Relaxed structures: I4/m Ti5Te4(100) on Pnma Ca2SiO4(010)

3 cells of Ti5Te4(100) on 2 of Ca2SiO4(010), with [010] along [001]; the film is strained by −0.1% and −0.4% in the plane and +0.3% along its normal. The learned potential PET-MAD placed the film on the substrate, for up to three pairs of terminations. DFT then relaxed up to 6 Å on each side of the interface, with the rest of the substrate held and the rest of the film rigid, and the same atoms of each slab alone.

The interface (48 Ca, 96 O, 24 Si, 36 Te and 45 Ti atoms), relaxed in r2SCAN+rVV10:
249
Lattice="10.1446 0 0 0 11.1736 0 0 0 50.4" pbc="T T F"
Ca 4.864 10.66 6.936
Ca 9.936 10.66 6.936
O 3.615 1.5 6.957
O 8.687 1.5 6.957
O 4.601 8.242 7.43
O 9.673 8.242 7.43
O 4.279 5.368 8.083
O 9.351 5.368 8.083
O 1.182 0.945 8.203
O 6.255 0.945 8.203
Si 2.817 1.035 8.29
Si 7.889 1.035 8.29
Ca 4.944 3.193 8.317
Ca 10.016 3.193 8.317
Si 4.879 6.88 8.377
Si 9.951 6.88 8.377
O 3.411 10.685 8.535
O 8.483 10.685 8.535
O 1.393 6.76 8.58
O 6.465 6.76 8.58
Ca 2.585 8.597 8.709
Ca 7.657 8.597 8.709
O 3.419 1.922 9.545
O 8.491 1.922 9.545
Ca 2.632 5.454 9.828
Ca 7.705 5.454 9.828
O 4.052 7.295 9.785
O 9.125 7.295 9.785
Ca 5.036 0.123 10.097
Ca 10.108 0.123 10.097
O 0.966 3.671 10.359
O 6.038 3.671 10.359
O 1.412 9.444 10.435
O 6.484 9.444 10.435
O 1.086 5.967 11.645
O 6.158 5.967 11.645
O 1.507 0.483 11.742
O 6.58 0.483 11.742
Ca 2.578 2.485 11.734
Ca 7.65 2.485 11.734
Si 0.379 4.486 11.671
O 3.826 4.514 11.689
Si 5.451 4.486 11.671
O 8.898 4.514 11.689
Ca 5.062 7.978 11.707
Ca 10.134 7.978 11.707
Si 2.149 10.131 11.725
Si 7.221 10.131 11.725
O 3.771 10.173 11.692
O 8.843 10.173 11.692
O 1.028 3.767 13.012
O 6.1 3.767 13.012
O 1.508 9.353 13.012
O 6.581 9.353 13.012
Ca 0 0 13.384
Ca 5.072 0 13.384
Ca 2.536 5.587 13.384
Ca 7.609 5.587 13.384
O 3.564 1.82 13.756
O 8.636 1.82 13.756
O 4.044 7.407 13.756
O 9.117 7.407 13.756
O 1.276 1.039 15.071
O 6.348 1.039 15.071
Si 2.902 1.081 15.071
Si 7.974 1.081 15.071
Ca 0.053 3.136 15.071
Ca 5.126 3.136 15.071
O 4.046 5.149 15.071
O 9.118 5.149 15.071
O 1.26 6.626 15.071
O 6.332 6.626 15.071
Si 4.707 6.668 15.071
Si 9.779 6.668 15.071
Ca 2.483 8.723 15.071
Ca 7.555 8.723 15.071
O 3.563 10.736 15.071
O 8.635 10.736 15.071
O 3.564 1.82 16.385
O 8.636 1.82 16.385
O 4.044 7.407 16.385
O 9.117 7.407 16.385
Ca 0 0 16.757
Ca 5.072 0 16.757
Ca 2.536 5.587 16.757
Ca 7.609 5.587 16.757
O 1.028 3.767 17.129
O 6.1 3.767 17.129
O 1.508 9.353 17.129
O 6.581 9.353 17.129
O 1.51 0.437 18.443
O 6.582 0.437 18.443
Ca 2.59 2.45 18.443
Ca 7.662 2.45 18.443
Si 0.366 4.506 18.443
O 3.812 4.548 18.443
Si 5.438 4.506 18.443
O 8.884 4.548 18.443
O 1.026 6.024 18.443
O 6.099 6.024 18.443
Ca 5.019 8.037 18.443
Ca 10.091 8.037 18.443
Si 2.17 10.092 18.443
O 3.796 10.135 18.443
Si 7.243 10.092 18.443
O 8.869 10.135 18.443
O 1.028 3.767 19.757
O 6.1 3.767 19.757
O 1.508 9.353 19.757
O 6.581 9.353 19.757
Ca 0 0 20.129
Ca 5.072 0 20.129
Ca 2.536 5.587 20.129
Ca 7.609 5.587 20.129
O 3.564 1.82 20.502
O 8.636 1.82 20.502
O 4.044 7.407 20.502
O 9.117 7.407 20.502
O 4.108 5.094 21.702
Si 2.909 1.077 21.834
O 6.357 1.055 21.808
Si 7.981 1.084 21.824
Ca 0.022 3.103 21.795
Ca 5.169 3.108 21.781
O 9.109 5.126 21.809
O 1.257 6.603 21.786
Si 4.709 6.632 21.772
Si 9.776 6.637 21.79
Ca 2.484 8.761 21.837
Ca 7.596 8.768 21.799
O 8.695 10.771 21.845
O 1.282 1.017 21.853
O 6.327 6.636 21.852
O 3.598 10.753 21.858
O 3.897 7.291 23.046
O 8.597 1.868 23.129
O 9.108 7.38 23.086
O 3.53 1.854 23.16
Ca 2.581 5.361 23.32
Ca 7.644 5.601 23.585
O 6.448 9.469 23.634
Ca 10.084 0.112 23.684
Ca 5.129 0.159 23.664
O 1.145 3.552 23.854
O 6.054 3.796 23.897
O 1.493 9.633 24.132
Ca 5.002 8.215 24.725
O 1.016 5.99 24.816
O 8.847 9.847 24.77
O 8.976 4.364 24.991
Si 0.423 4.461 25.026
Ca 0.014 8.066 24.951
Si 7.26 9.903 25.047
O 5.837 6.165 25.063
O 3.911 10.099 25.11
Ca 2.649 2.439 25.237
Ca 7.518 2.481 25.157
O 3.771 4.508 25.181
Si 5.407 4.576 25.197
O 6.787 0.281 25.278
Si 2.379 9.908 25.496
O 6.804 8.691 26.088
O 1.887 0.152 26.249
O 1.291 4.008 26.388
O 2.126 8.508 26.422
O 6.148 4.101 26.541
Ca 2.538 6.007 26.461
Ca 6.65 6.579 27.081
Te 9.34 2.156 27.627
Te 9.574 6.275 27.733
Te 9.356 9.899 27.733
Ti 1.324 0.384 28.167
Ti 1.298 8.36 28.369
Ti 0.999 4.033 28.453
Ti 8.587 4.159 29.377
Ti 8.362 0.482 29.5
Te 2.836 6.133 29.54
Te 2.842 2.356 29.591
Ti 8.663 8.109 29.626
Te 2.988 9.93 29.739
Ti 0.039 2.299 30.43
Ti 0.11 6.067 30.482
Ti 0.135 9.968 30.461
Te 7.255 2.417 31.047
Te 7.323 6.114 30.989
Te 7.251 9.831 31.127
Ti 1.971 0.561 31.625
Ti 1.942 4.267 31.586
Ti 1.929 7.975 31.586
Ti 8.902 0.571 32.336
Ti 8.908 4.258 32.348
Ti 8.921 7.952 32.358
Te 4.505 0.542 32.704
Te 4.489 4.268 32.678
Te 4.485 7.98 32.685
Te 0.652 2.411 33.237
Te 0.653 9.854 33.247
Te 0.657 6.109 33.256
Ti 6.34 2.407 33.626
Ti 6.34 6.132 33.626
Ti 6.34 9.857 33.626
Ti 3.205 2.396 34.279
Ti 3.205 6.121 34.279
Ti 3.205 9.845 34.279
Te 7.928 0.545 34.94
Te 7.928 4.27 34.94
Te 7.928 7.994 34.94
Ti 5.091 0.54 35.53
Ti 5.091 4.265 35.53
Ti 5.091 7.989 35.53
Te 2.256 0.534 36.122
Te 2.256 4.258 36.122
Te 2.256 7.983 36.122
Ti 6.981 2.41 36.781
Ti 6.981 6.135 36.781
Ti 6.981 9.859 36.781
Ti 3.842 2.399 37.432
Ti 3.842 6.123 37.432
Ti 3.842 9.848 37.432
Te 9.577 2.406 37.767
Te 9.577 6.131 37.767
Te 9.577 9.855 37.767
Te 5.682 0.542 38.355
Te 5.682 4.267 38.355
Te 5.682 7.991 38.355
Ti 1.318 0.543 38.727
Ti 1.318 4.267 38.727
Ti 1.318 7.992 38.727
Ti 8.242 0.544 39.359
Ti 8.242 4.269 39.359
Ti 8.242 7.994 39.359
Te 2.933 2.404 40.062
Te 2.933 6.128 40.062
Te 2.933 9.853 40.062
Ti 0.023 2.407 40.58
Ti 0.023 6.131 40.58
Ti 0.023 9.856 40.58
Te 7.316 2.406 41.267
Te 7.316 6.131 41.267
Te 7.316 9.855 41.267
Ti 1.705 0.546 41.727
Ti 1.705 4.27 41.727
Ti 1.705 7.995 41.727
Ti 9.094 0.544 42.335
Ti 9.094 4.269 42.335
Ti 9.094 7.993 42.335
Te 0.649 2.405 43.511
Te 0.649 6.13 43.511
Te 0.649 9.854 43.511

The strained slab of I4/m Ti5Te4(100) alone (36 Te and 45 Ti atoms), relaxed in r2SCAN+rVV10:
81
Lattice="10.1446 0 0 0 11.1736 0 0 0 30.24" pbc="T T F"
Te 9.477 2.402 7.174
Te 9.475 6.127 7.175
Te 9.479 9.852 7.174
Ti 1.03 0.542 8.32
Ti 1.028 4.266 8.321
Ti 1.029 7.986 8.32
Ti 8.457 0.54 8.976
Ti 8.457 4.263 8.976
Ti 8.456 7.992 8.976
Te 2.808 2.403 9.377
Te 2.808 6.127 9.377
Te 2.808 9.851 9.376
Ti 10.119 2.402 10.073
Ti 10.118 6.128 10.073
Ti 10.119 9.851 10.073
Te 7.218 2.402 10.597
Te 7.218 6.128 10.596
Te 7.218 9.852 10.597
Ti 1.948 0.54 11.286
Ti 1.948 4.265 11.287
Ti 1.948 7.991 11.287
Ti 8.836 0.54 11.912
Ti 8.837 4.265 11.911
Ti 8.836 7.99 11.911
Te 4.484 0.54 12.299
Te 4.484 4.264 12.299
Te 4.484 7.989 12.299
Te 0.595 2.402 12.849
Te 0.595 6.127 12.849
Te 0.595 9.852 12.849
Ti 6.317 2.409 13.216
Ti 6.317 6.133 13.216
Ti 6.317 9.858 13.216
Ti 3.182 2.397 13.868
Ti 3.182 6.122 13.868
Ti 3.182 9.846 13.868
Te 7.904 0.546 14.53
Te 7.904 4.271 14.53
Te 7.904 7.995 14.53
Ti 5.068 0.541 15.12
Ti 5.068 4.266 15.12
Ti 5.068 7.99 15.12
Te 2.233 0.535 15.711
Te 2.233 4.26 15.711
Te 2.233 7.984 15.711
Ti 6.958 2.411 16.371
Ti 6.958 6.136 16.371
Ti 6.958 9.86 16.371
Ti 3.819 2.4 17.022
Ti 3.819 6.124 17.022
Ti 3.819 9.849 17.022
Te 9.554 2.407 17.357
Te 9.554 6.132 17.357
Te 9.554 9.856 17.357
Te 5.659 0.543 17.945
Te 5.659 4.268 17.945
Te 5.659 7.993 17.945
Ti 1.295 0.544 18.317
Ti 1.295 4.268 18.317
Ti 1.295 7.993 18.317
Ti 8.219 0.546 18.948
Ti 8.219 4.27 18.948
Ti 8.219 7.995 18.948
Te 2.91 2.405 19.651
Te 2.91 6.13 19.651
Te 2.91 9.854 19.651
Ti 0 2.408 20.17
Ti 0 6.132 20.17
Ti 0 9.857 20.17
Te 7.293 2.407 20.857
Te 7.293 6.132 20.857
Te 7.293 9.856 20.857
Ti 1.682 0.547 21.317
Ti 1.682 4.271 21.317
Ti 1.682 7.996 21.317
Ti 9.071 0.545 21.925
Ti 9.071 4.27 21.925
Ti 9.071 7.994 21.925
Te 0.626 2.406 23.101
Te 0.626 6.131 23.101
Te 0.626 9.855 23.101
